Relaxed point defects in Ir3Si5 (P21/c)

Each is one defect in a periodic cell, named by the atoms that it adds and removes. Nearby atoms may have rearranged, and its site needn't be the most stable one. Unless it was free, the lattice is the bulk crystal's, which may come from another functional.

One interstitial Pd atom (Ir48PdSi80, charge +2), loosely relaxed in r2SCAN:
129
Lattice="-5.1598 0 10.3474 -12.8536 0 0.0011 0 -14.2235 0" pbc="T T T"
Si -10.629 -0.853 0.046
Ir -7.983 -9.416 0.076
Ir -1.539 -9.444 0.076
Si -4.209 -0.875 0.103
Pd -9.344 -3.23 0.478
Si -0.93 -4.919 0.723
Si -2.077 -7.27 0.795
Si -8.49 -7.225 0.803
Si -7.258 -4.834 0.829
Si -13.006 -12.092 0.957
Si -6.577 -12.079 0.96
Ir -10.62 -8.427 1.085
Ir -4.206 -8.443 1.083
Si -1.416 -1.598 1.139
Ir -10.661 -12.835 1.151
Ir -4.24 -12.816 1.162
Si -7.821 -1.519 1.165
Ir -11.976 -2.391 1.406
Ir -5.585 -2.358 1.402
Si -9.641 -10.637 1.499
Si -3.208 -10.638 1.498
Si -11.653 -6.335 1.717
Si -5.187 -6.317 1.725
Si -12.893 -8.673 1.792
Si -6.473 -8.662 1.792
Si -3.888 -4 2.03
Si -12.229 -0.178 2.131
Si -5.803 -0.149 2.151
Si -10.432 -4.111 2.308
Ir -8.112 -13.595 2.366
Ir -1.673 -13.603 2.36
Ir -1.573 -3.581 2.529
Ir -13.86 -10.699 2.658
Ir -7.442 -10.696 2.656
Ir -7.957 -3.584 2.72
Ir -13.769 -6.501 2.84
Ir -7.328 -6.497 2.849
Si -9.618 -7.296 3.071
Si -3.202 -7.297 3.059
Si -11.574 -11.091 3.194
Si -5.149 -11.093 3.187
Si -2.564 -1.53 3.388
Si -10.264 -13.407 3.477
Si -3.826 -13.399 3.478
Si -8.966 -1.527 3.454
Ir -9.847 -9.479 3.816
Ir -3.422 -9.481 3.81
Si -12.284 -3.527 3.793
Si -5.792 -3.521 3.776
Ir -4.763 -5.711 4.029
Si -13.996 -8.728 4.067
Si -7.56 -8.725 4.067
Ir -11.201 -5.721 4.055
Ir -11.26 -1.329 4.122
Ir -4.838 -1.313 4.106
Si -2.434 -4.994 4.218
Si -8.832 -5.027 4.303
Si -13.385 -0.127 4.391
Si -6.964 -0.122 4.413
Si -14.623 -11.962 4.479
Si -8.19 -11.964 4.486
Si -11.233 -8.019 5.111
Si -4.8 -8.007 5.099
Ir -13.922 -2.321 5.101
Ir -10.543 -11.88 5.248
Ir -4.121 -11.876 5.248
Ir -7.472 -2.306 5.173
Si -13.245 -6.247 5.266
Si -6.791 -6.22 5.297
Si -9.822 -2.224 5.918
Si -3.43 -2.215 5.866
Si -11.049 -14.064 5.971
Si -4.64 -14.061 5.967
Si -15.606 -9.241 6.128
Si -9.171 -9.233 6.132
Ir -13.19 -12.87 6.239
Ir -6.764 -12.872 6.261
Ir -13.276 -8.5 6.347
Ir -6.833 -8.502 6.341
Si -10.471 -5.501 6.328
Si -4.054 -5.505 6.299
Ir -14.621 -4.748 6.514
Ir -8.189 -4.741 6.589
Si -12.214 -10.674 6.678
Si -5.788 -10.678 6.679
Si -14.193 -0.761 6.854
Si -7.744 -0.772 6.917
Si -15.466 -12.651 6.955
Si -9.034 -12.647 6.965
Si -12.875 -3.077 7.15
Si -6.495 -3.085 7.224
Si -14.838 -6.919 7.307
Si -8.431 -6.946 7.311
Ir -10.728 -7.718 7.55
Ir -4.27 -7.716 7.551
Ir -10.602 -3.515 7.717
Ir -4.196 -3.514 7.669
Ir -16.445 -10.623 7.834
Ir -10.019 -10.617 7.831
Ir -16.341 -0.616 7.992
Ir -9.888 -0.6 8.016
Si -12.166 -13.996 8.205
Si -5.767 -14.039 8.239
Si -14.151 -10.219 8.355
Si -7.725 -10.233 8.362
Si -11.591 -5.557 8.581
Si -5.204 -5.55 8.553
Si -14.882 -3.528 8.608
Si -12.876 -7.883 8.665
Si -6.438 -7.914 8.654
Si -8.41 -3.576 8.889
Ir -12.407 -11.823 8.994
Ir -5.991 -11.846 8.988
Ir -13.709 -1.318 9.1
Si -16.565 -12.602 9.227
Si -10.126 -12.594 9.238
Ir -7.331 -1.404 9.226
Ir -7.473 -5.786 9.284
Ir -13.883 -5.718 9.296
Si -4.991 -2.159 9.425
Si -11.409 -2.097 9.414
Si -9.583 -6.966 9.582
Si -16.019 -6.949 9.592
Si -17.205 -9.353 9.654
Si -10.792 -9.355 9.655
Si -13.779 -13.312 10.263
Si -7.366 -13.32 10.271
Ir -16.664 -4.814 10.298
Ir -10.12 -4.762 10.311

One interstitial Pd atom (Ir48PdSi80), loosely relaxed in r2SCAN:
129
Lattice="-5.1598 0 10.3474 -12.8536 0 0.0011 0 -14.2235 0" pbc="T T T"
Ir -7.972 -9.431 0.069
Ir -1.535 -9.438 0.067
Si -10.622 -0.902 0.064
Si -4.199 -0.879 0.102
Pd -9.33 -3.209 0.474
Si -0.9 -4.881 0.712
Si -2.065 -7.259 0.79
Si -8.48 -7.238 0.796
Si -7.256 -4.805 0.752
Si -6.58 -12.079 0.948
Si -12.999 -12.098 0.951
Ir -10.654 -12.839 1.144
Ir -10.613 -8.434 1.078
Ir -4.195 -8.437 1.074
Si -1.441 -1.607 1.138
Ir -4.239 -12.808 1.158
Si -7.82 -1.52 1.155
Ir -12.039 -2.359 1.393
Ir -5.589 -2.344 1.4
Si -9.633 -10.641 1.488
Si -3.201 -10.631 1.49
Si -11.647 -6.333 1.707
Si -5.188 -6.303 1.713
Si -12.886 -8.67 1.78
Si -6.466 -8.656 1.781
Si -3.888 -3.986 2.021
Si -12.231 -0.172 2.128
Si -5.798 -0.145 2.147
Si -10.424 -4.083 2.294
Ir -8.104 -13.592 2.361
Ir -1.678 -13.594 2.358
Ir -1.597 -3.596 2.539
Ir -13.853 -10.698 2.648
Ir -7.434 -10.694 2.65
Ir -7.936 -3.594 2.707
Ir -13.767 -6.503 2.833
Ir -7.324 -6.503 2.835
Si -3.204 -7.292 3.049
Si -9.617 -7.289 3.054
Si -11.563 -11.093 3.181
Si -5.138 -11.093 3.174
Si -8.95 -1.547 3.44
Si -2.557 -1.54 3.388
Si -10.255 -13.41 3.471
Si -3.822 -13.399 3.475
Si -12.294 -3.512 3.73
Si -5.779 -3.519 3.744
Ir -9.844 -9.475 3.803
Ir -3.415 -9.478 3.803
Ir -11.206 -5.722 4.046
Ir -4.773 -5.723 4.03
Si -13.99 -8.723 4.056
Si -7.558 -8.719 4.054
Ir -11.234 -1.323 4.12
Ir -4.821 -1.307 4.109
Si -2.446 -5.009 4.212
Si -8.837 -5.029 4.276
Si -13.374 -0.132 4.379
Si -6.956 -0.124 4.403
Si -14.616 -11.965 4.468
Si -8.179 -11.968 4.477
Si -11.229 -8.012 5.099
Si -4.804 -8.01 5.088
Ir -13.909 -2.318 5.106
Ir -10.531 -11.874 5.239
Ir -4.112 -11.872 5.242
Ir -7.449 -2.304 5.166
Si -13.244 -6.245 5.261
Si -6.799 -6.22 5.284
Si -9.804 -2.224 5.903
Si -3.411 -2.22 5.867
Si -11.034 -14.06 5.963
Si -4.628 -14.059 5.966
Si -15.604 -9.232 6.122
Si -9.172 -9.23 6.119
Ir -13.18 -12.868 6.225
Ir -6.755 -12.871 6.254
Ir -13.27 -8.505 6.338
Ir -6.839 -8.506 6.332
Si -10.473 -5.495 6.322
Si -4.052 -5.508 6.295
Ir -14.617 -4.755 6.507
Ir -8.188 -4.738 6.571
Si -12.206 -10.675 6.671
Si -5.782 -10.677 6.674
Si -14.183 -0.758 6.847
Si -15.456 -12.65 6.949
Si -7.732 -0.774 6.907
Si -9.025 -12.646 6.959
Si -12.868 -3.082 7.153
Si -6.477 -3.097 7.209
Si -14.848 -6.929 7.317
Si -8.424 -6.938 7.307
Ir -10.712 -7.72 7.534
Ir -4.285 -7.721 7.529
Ir -10.583 -3.502 7.711
Ir -4.182 -3.517 7.669
Ir -16.439 -10.623 7.829
Ir -10.01 -10.616 7.824
Ir -16.33 -0.61 7.988
Ir -9.876 -0.592 8.007
Si -12.154 -13.997 8.193
Si -5.755 -14.039 8.236
Si -14.144 -10.217 8.35
Si -7.715 -10.227 8.351
Si -6.432 -7.909 8.645
Si -5.183 -5.556 8.556
Si -11.574 -5.528 8.59
Si -14.858 -3.556 8.617
Si -12.854 -7.897 8.651
Si -8.393 -3.57 8.882
Ir -12.402 -11.827 8.98
Ir -5.984 -11.846 8.982
Ir -13.691 -1.315 9.081
Si -16.556 -12.608 9.223
Si -10.12 -12.593 9.232
Ir -7.324 -1.397 9.213
Ir -13.827 -5.781 9.279
Ir -7.45 -5.783 9.28
Si -4.991 -2.156 9.423
Si -11.398 -2.088 9.41
Si -17.194 -9.335 9.645
Si -10.781 -9.348 9.647
Si -9.574 -6.956 9.569
Si -15.983 -6.937 9.571
Si -13.776 -13.326 10.25
Si -7.36 -13.324 10.268
Ir -16.656 -4.817 10.3
Ir -10.075 -4.755 10.303

One interstitial Pd atom (Ir48PdSi80, charge +1, atomic moments summing to 0.8 μB), loosely relaxed in r2SCAN:
129
Lattice="-5.1598 0 10.3474 -12.8536 0 0.0011 0 -14.2235 0" pbc="T T T"
Ir -7.981 -9.424 0.077
Ir -1.541 -9.442 0.076
Si -10.629 -0.875 0.059
Si -4.207 -0.878 0.108
Pd -9.333 -3.234 0.475
Si -0.921 -4.902 0.721
Si -2.075 -7.265 0.796
Si -8.489 -7.232 0.803
Si -7.26 -4.825 0.798
Si -13.006 -12.094 0.958
Si -6.582 -12.08 0.958
Ir -10.62 -8.43 1.086
Ir -4.204 -8.441 1.082
Si -1.429 -1.603 1.143
Ir -10.662 -12.837 1.152
Ir -4.243 -12.812 1.164
Si -7.825 -1.523 1.165
Ir -12.006 -2.376 1.405
Ir -5.59 -2.351 1.406
Si -9.642 -10.639 1.497
Si -3.209 -10.635 1.498
Si -11.654 -6.332 1.716
Si -5.189 -6.311 1.723
Si -12.893 -8.671 1.791
Si -6.473 -8.66 1.791
Si -3.892 -3.994 2.03
Si -12.233 -0.175 2.135
Si -5.805 -0.148 2.153
Si -10.43 -4.095 2.306
Ir -8.112 -13.593 2.367
Ir -1.679 -13.599 2.363
Ir -1.587 -3.588 2.538
Ir -13.861 -10.698 2.657
Ir -7.443 -10.695 2.656
Ir -7.95 -3.588 2.719
Ir -13.772 -6.502 2.84
Ir -7.329 -6.499 2.845
Si -9.621 -7.292 3.066
Si -3.206 -7.295 3.059
Si -11.573 -11.092 3.191
Si -5.148 -11.094 3.184
Si -2.564 -1.534 3.391
Si -10.263 -13.408 3.478
Si -3.828 -13.399 3.481
Si -8.962 -1.537 3.453
Ir -9.849 -9.477 3.813
Ir -3.423 -9.48 3.81
Si -12.293 -3.52 3.766
Si -5.788 -3.519 3.764
Ir -4.772 -5.717 4.034
Si -13.997 -8.726 4.066
Si -7.563 -8.722 4.064
Ir -11.207 -5.721 4.054
Ir -11.25 -1.325 4.126
Ir -4.833 -1.31 4.112
Si -2.443 -5.001 4.219
Si -8.838 -5.027 4.294
Si -13.384 -0.129 4.39
Si -6.963 -0.124 4.412
Si -14.622 -11.964 4.478
Si -8.187 -11.967 4.486
Si -11.235 -8.015 5.109
Si -4.806 -8.009 5.097
Ir -13.919 -2.32 5.107
Ir -10.54 -11.876 5.248
Ir -4.12 -11.874 5.25
Ir -7.463 -2.305 5.174
Si -13.248 -6.247 5.267
Si -6.799 -6.221 5.295
Si -9.817 -2.222 5.916
Si -3.424 -2.217 5.87
Si -11.045 -14.062 5.972
Si -4.637 -14.06 5.971
Si -15.609 -9.237 6.129
Si -9.175 -9.233 6.129
Ir -13.188 -12.869 6.237
Ir -6.763 -12.873 6.262
Ir -13.277 -8.503 6.346
Ir -6.84 -8.505 6.34
Si -10.476 -5.498 6.329
Si -4.057 -5.507 6.301
Ir -14.622 -4.752 6.513
Ir -8.192 -4.74 6.584
Si -12.215 -10.675 6.679
Si -5.79 -10.678 6.68
Si -14.191 -0.761 6.856
Si -7.741 -0.774 6.917
Si -15.464 -12.65 6.956
Si -9.033 -12.647 6.966
Si -12.875 -3.08 7.155
Si -6.491 -3.092 7.221
Si -14.847 -6.924 7.316
Si -8.432 -6.943 7.312
Ir -10.725 -7.72 7.546
Ir -4.281 -7.719 7.544
Ir -10.597 -3.509 7.718
Ir -4.193 -3.516 7.671
Ir -16.447 -10.623 7.836
Ir -10.019 -10.617 7.832
Ir -16.339 -0.614 7.995
Ir -9.885 -0.597 8.016
Si -12.164 -13.998 8.205
Si -5.765 -14.04 8.242
Si -14.152 -10.218 8.357
Si -7.724 -10.23 8.361
Si -5.199 -5.553 8.557
Si -11.585 -5.544 8.589
Si -14.875 -3.543 8.613
Si -12.87 -7.89 8.662
Si -6.439 -7.913 8.653
Si -8.406 -3.574 8.89
Ir -12.408 -11.825 8.991
Ir -5.992 -11.847 8.989
Ir -13.705 -1.32 9.098
Si -16.565 -12.605 9.23
Si -10.127 -12.594 9.24
Ir -7.33 -1.403 9.225
Ir -13.859 -5.75 9.291
Ir -7.467 -5.786 9.285
Si -4.993 -2.159 9.429
Si -11.408 -2.094 9.418
Si -9.582 -6.962 9.58
Si -16.006 -6.942 9.585
Si -10.79 -9.351 9.656
Si -17.203 -9.343 9.654
Si -13.781 -13.32 10.261
Si -7.367 -13.323 10.274
Ir -16.667 -4.814 10.302
Ir -10.101 -4.76 10.312
